Relaxed structures: P42/mnm SnO2(100) on P-43m Cu3NbSe4(110)

3 cells of SnO2(100) on 1 of Cu3NbSe4(110), with [01-1] along [001]; the film is strained by +1.3% and −3.4% in the plane and +1.5% along its normal. The learned potential PET-MAD placed the film on the substrate, for up to three pairs of terminations. DFT then relaxed up to 6 Å on each side of the interface, with the rest of the substrate held and the rest of the film rigid, and the same atoms of each slab alone.

The interface (18 Cu, 6 Nb, 48 O, 24 Se and 24 Sn atoms), relaxed in r2SCAN+rVV10:
120
Lattice="5.6223 0 0 0 7.9511 0 0 0 57.6" pbc="T T F"
Se 4.296 0.237 6.657
Cu 3.053 2.118 7.151
Se 1.396 5.998 8.628
Nb 2.812 7.944 8.626
Cu 0.006 0.035 8.674
Se 1.383 2.058 8.766
Se 4.225 3.978 10.642
Cu 2.759 5.951 10.623
Se 4.208 7.911 10.641
Cu 2.852 1.959 10.686
Se 1.397 1.975 12.638
Cu 0 3.976 12.638
Nb 2.811 3.976 12.638
Se 1.397 5.976 12.638
Se 4.226 0 14.613
Cu 2.811 1.988 14.626
Se 4.226 3.976 14.638
Cu 2.811 5.963 14.626
Cu 0 0 16.614
Nb 2.811 0 16.614
Se 1.397 2 16.614
Se 1.397 5.951 16.614
Se 4.226 0 18.614
Cu 2.811 1.988 18.601
Se 4.226 3.976 18.589
Cu 2.811 5.963 18.601
Se 1.397 1.975 20.589
Cu 0 3.976 20.589
Nb 2.811 3.976 20.589
Se 1.397 5.976 20.589
Se 4.226 0 22.564
Cu 2.811 1.988 22.577
Se 4.226 3.976 22.589
Cu 2.811 5.963 22.577
Cu 0 0 24.565
Nb 2.811 0 24.565
Se 1.397 2 24.565
Se 1.397 5.951 24.565
Se 4.235 3.925 26.519
Cu 2.865 5.917 26.518
Cu 2.783 1.965 26.574
Se 4.232 7.941 26.56
Cu 0.067 3.973 28.436
Se 1.449 5.998 28.467
Se 1.445 1.995 28.583
Nb 2.857 3.946 28.567
Cu 2.971 6.044 30.222
Se 4.399 4.211 30.455
O 3.055 6.953 31.904
O 5.165 1.412 32.022
O 1.472 4.218 32.038
Sn 5.487 3.245 32.843
Sn 3.613 0.638 32.995
Sn 1.688 5.92 33.057
O 3.662 2.566 33.791
O 5.495 5.222 33.792
O 1.822 7.847 33.868
O 0.885 2.535 34.486
O 4.646 7.803 34.528
O 2.779 5.193 34.557
Sn 0.728 0.671 35.392
Sn 2.607 3.294 35.374
Sn 4.506 5.934 35.423
O 2.427 1.446 36.296
O 4.299 4.077 36.303
O 0.568 6.749 36.299
O 5.233 1.446 36.892
O 1.481 4.098 36.879
O 3.373 6.743 36.905
Sn 3.558 0.645 37.803
Sn 5.432 3.295 37.803
Sn 1.684 5.946 37.803
O 3.782 2.468 38.756
O 0.034 5.119 38.756
O 1.908 7.769 38.756
O 0.973 2.467 39.262
O 2.847 5.117 39.262
O 4.721 7.768 39.262
Sn 0.746 0.646 40.215
Sn 2.62 3.296 40.215
Sn 4.494 5.946 40.215
O 2.397 1.47 41.165
O 4.271 4.12 41.165
O 0.523 6.77 41.165
O 5.209 1.47 41.678
O 1.461 4.12 41.678
O 3.335 6.771 41.678
Sn 3.558 0.645 42.628
Sn 5.432 3.295 42.628
Sn 1.684 5.946 42.628
O 3.782 2.468 43.58
O 0.034 5.119 43.58
O 1.908 7.769 43.58
O 0.973 2.467 44.087
O 2.847 5.117 44.087
O 4.721 7.768 44.087
Sn 0.746 0.646 45.04
Sn 2.62 3.296 45.04
Sn 4.494 5.946 45.04
O 2.421 1.447 45.952
O 4.295 4.098 45.952
O 0.547 6.748 45.952
O 5.235 1.444 46.539
O 1.487 4.095 46.539
O 3.361 6.745 46.539
Sn 3.549 0.649 47.448
Sn 5.424 3.3 47.448
Sn 1.675 5.95 47.448
O 3.706 2.526 48.323
O 5.58 5.176 48.323
O 1.832 7.826 48.323
O 0.84 2.563 49.029
O 2.714 5.213 49.029
O 4.588 7.863 49.029
Sn 0.791 0.609 49.891
Sn 2.665 3.259 49.891
Sn 4.539 5.909 49.891
O 2.222 1.584 50.911
O 4.096 4.234 50.911
O 0.348 6.885 50.911

The strained slab of P42/mnm SnO2(100) alone (48 O and 24 Sn atoms), relaxed in r2SCAN+rVV10:
72
Lattice="5.6223 0 0 0 7.9511 0 0 0 32" pbc="T T F"
O 5.084 1.548 6.52
O 1.336 4.198 6.52
O 3.21 6.849 6.52
Sn 3.643 0.579 7.535
Sn 5.517 3.23 7.535
Sn 1.769 5.88 7.535
O 3.686 2.537 8.394
O 5.56 5.187 8.395
O 1.812 7.837 8.394
O 0.928 2.499 9.101
O 2.802 5.149 9.101
O 4.676 7.8 9.101
Sn 0.775 0.619 9.976
Sn 2.65 3.269 9.976
Sn 4.524 5.92 9.976
O 2.46 1.415 10.885
O 4.334 4.066 10.885
O 0.586 6.716 10.885
O 5.268 1.418 11.468
O 1.52 4.068 11.468
O 3.394 6.718 11.468
Sn 3.592 0.615 12.382
Sn 5.466 3.266 12.382
Sn 1.718 5.916 12.382
O 3.817 2.439 13.334
O 0.069 5.089 13.334
O 1.943 7.739 13.334
O 1.007 2.437 13.841
O 2.881 5.088 13.841
O 4.755 7.738 13.841
Sn 0.781 0.616 14.794
Sn 2.655 3.267 14.794
Sn 4.529 5.917 14.794
O 2.432 1.44 15.744
O 4.306 4.091 15.744
O 0.558 6.741 15.744
O 5.244 1.441 16.257
O 1.495 4.091 16.257
O 3.369 6.741 16.257
Sn 3.592 0.615 17.207
Sn 5.466 3.266 17.207
Sn 1.718 5.916 17.207
O 3.817 2.439 18.159
O 0.069 5.089 18.159
O 1.943 7.739 18.159
O 1.007 2.437 18.666
O 2.881 5.088 18.666
O 4.755 7.738 18.666
Sn 0.781 0.616 19.619
Sn 2.655 3.267 19.619
Sn 4.529 5.917 19.619
O 2.456 1.418 20.531
O 4.33 4.068 20.531
O 0.582 6.719 20.531
O 5.27 1.415 21.118
O 1.522 4.065 21.118
O 3.396 6.715 21.118
Sn 3.584 0.62 22.027
Sn 5.458 3.27 22.027
Sn 1.71 5.92 22.027
O 3.74 2.496 22.902
O 5.614 5.146 22.902
O 1.866 7.797 22.902
O 0.874 2.533 23.608
O 2.748 5.184 23.608
O 4.622 7.834 23.608
Sn 0.826 0.579 24.47
Sn 2.7 3.229 24.47
Sn 4.574 5.88 24.47
O 2.256 1.554 25.49
O 4.13 4.205 25.49
O 0.382 6.855 25.49
